Relaxed surfaces of Sr2CoTeO6 (P21/c)

Miller indices refer to the conventional cell with roughly a = 5.7 Å, b = 5.7 Å, c = 9.8 Å, beta = 125.4°. A slab's termination, or an adsorbate's site, needn't be the most stable one. Unless it was free, the lattice is the bulk crystal's, which may come from another functional.

A (011) slab (8 Co, 48 O, 16 Sr and 8 Te atoms), relaxed in r2SCAN with the first 36 atoms held:
80
Lattice="11.2138 0 0 -5.534 9.7806 0 0 0 24.5554" pbc="T T F"
O -1.268 2.424 10.882
O 1.572 7.314 10.882
O 4.336 2.186 11.05
O 7.176 7.076 11.05
Sr 11.191 0.033 11.062
O 2.558 0.101 11.143
O 1.651 2.676 11.104
O 7.236 2.691 11.067
Sr 2.817 4.924 11.062
O 5.397 4.992 11.143
O -1.137 7.582 11.067
O 4.491 7.567 11.104
Sr -2.701 4.874 11.205
Sr 0.139 9.764 11.205
O 8.369 0.222 11.309
O -0.005 5.112 11.309
Co 0.043 3.252 12.278
Co 5.65 3.252 12.278
Co -2.724 8.142 12.278
Co 2.883 8.142 12.278
O 0.091 1.392 13.246
O 2.931 6.282 13.246
O 5.903 1.512 13.413
Sr 2.787 1.63 13.35
O -2.471 6.402 13.413
Sr 5.627 6.52 13.35
Sr 8.483 1.58 13.494
O -1.564 3.827 13.451
O 4.063 3.812 13.489
O 6.964 4.318 13.506
Sr 0.109 6.47 13.494
O -4.31 8.703 13.489
O 1.275 8.718 13.451
O -1.41 9.208 13.506
O 1.354 4.08 13.673
O 4.194 8.97 13.673
Co 11.152 0.013 8.223
Co -0.121 9.767 8.369
O 0.144 7.938 8.58
O 3.675 0.324 8.719
O 8.581 2.961 8.669
O 5.994 8.066 8.736
O 3.164 3.073 8.835
Sr 2.783 7.794 8.791
O 9.456 0.297 8.886
Sr -0.057 3.497 8.908
O 4.215 5.9 8.948
Sr -2.737 7.702 8.919
O 6.815 0.923 9.03
O 1.114 1.233 8.951
Sr 5.682 3.449 8.994
O 1.337 5.546 8.974
O 6.949 5.547 8.966
O -1.396 5.696 9.11
Te 2.797 1.635 9.94
Te 8.426 1.636 9.951
Te 0.066 6.505 9.974
Te 5.672 6.499 9.959
Te -2.746 4.895 14.597
Te 2.86 4.889 14.582
Te -5.5 9.758 14.605
Te 0.129 9.759 14.615
O 4.322 5.698 15.446
O 1.645 0.69 15.525
O 7.346 0.381 15.605
Sr 5.663 3.692 15.636
O -1.289 5.494 15.608
O 1.589 5.848 15.581
O 7.191 5.847 15.59
Sr -2.756 7.945 15.561
Sr 2.983 7.897 15.647
O 10.218 1.316 15.67
O -0.238 8.322 15.721
O 4.785 1.29 15.836
O 8.146 3.328 15.819
Sr 0.143 3.6 15.764
O 5.559 8.433 15.886
O 2.782 3.456 15.976
Co 3.046 1.628 16.187
Co 8.522 1.601 16.332

A (011) slab with H2O added as an adsorbate (8 Co, 2 H, 49 O, 16 Sr and 8 Te atoms), relaxed in r2SCAN with the first 56 atoms held:
83
Lattice="11.2138 0 0 -5.534 9.7806 0 0 0 24.5554" pbc="T T F"
Co 11.152 0.013 6.973
Co -0.121 9.767 7.119
O 0.144 7.938 7.33
O 8.581 2.961 7.419
O 3.675 0.324 7.469
Sr 2.783 7.794 7.541
O 5.994 8.066 7.486
O 9.456 0.297 7.636
O 3.164 3.073 7.585
O 1.114 1.233 7.701
Sr 5.682 3.449 7.744
Sr -0.057 3.497 7.658
O 1.337 5.546 7.724
O 6.949 5.547 7.716
O 4.215 5.9 7.698
Sr -2.737 7.702 7.669
O 6.815 0.923 7.78
O -1.396 5.696 7.86
Te 2.797 1.635 8.69
Te 8.426 1.636 8.701
Te 0.066 6.505 8.724
Te 5.672 6.499 8.709
O -1.268 2.424 9.632
O 1.572 7.314 9.632
Sr 11.191 0.033 9.812
O 4.336 2.186 9.8
O 7.236 2.691 9.817
Sr 2.817 4.924 9.812
O 7.176 7.076 9.8
O -1.137 7.582 9.817
O 2.558 0.101 9.893
O 1.651 2.676 9.854
O 5.397 4.992 9.893
O 4.491 7.567 9.854
Sr -2.701 4.874 9.955
Sr 0.139 9.764 9.955
O 8.369 0.222 10.059
O -0.005 5.112 10.059
Co 0.043 3.252 11.028
Co 5.65 3.252 11.028
Co -2.724 8.142 11.028
Co 2.883 8.142 11.028
O 0.091 1.392 11.996
O 2.931 6.282 11.996
Sr 2.787 1.63 12.1
Sr 5.627 6.52 12.1
O 5.903 1.512 12.163
Sr 8.483 1.58 12.244
O -1.564 3.827 12.201
O 4.063 3.812 12.239
O -2.471 6.402 12.163
Sr 0.109 6.47 12.244
O -4.31 8.703 12.239
O 1.275 8.718 12.201
O 6.964 4.318 12.256
O -1.41 9.208 12.256
O 1.389 4.006 12.371
O 4.14 9.061 12.443
Te 0.033 0.009 13.339
Te 5.626 0.025 13.314
Te 2.849 4.839 13.339
Te -2.75 4.894 13.356
O 1.563 0.831 14.141
O 4.31 5.663 14.206
O 1.577 5.828 14.313
O 4.657 1.222 14.418
O 10.121 1.261 14.418
Sr 0.158 3.463 14.432
Sr 5.607 3.616 14.357
O -1.28 5.408 14.384
O 7.179 5.818 14.365
Sr 3.097 7.85 14.364
O -0.354 8.222 14.45
O 7.201 0.239 14.499
O 8.084 3.255 14.514
Sr -2.989 8.015 14.489
O 2.784 3.337 14.627
O 5.587 8.424 14.604
Co 8.421 1.531 15.071
Co 2.944 1.474 15.315
H -0.033 8.373 15.346
O -2.497 9.744 16.459
H -3.217 9.683 17.093
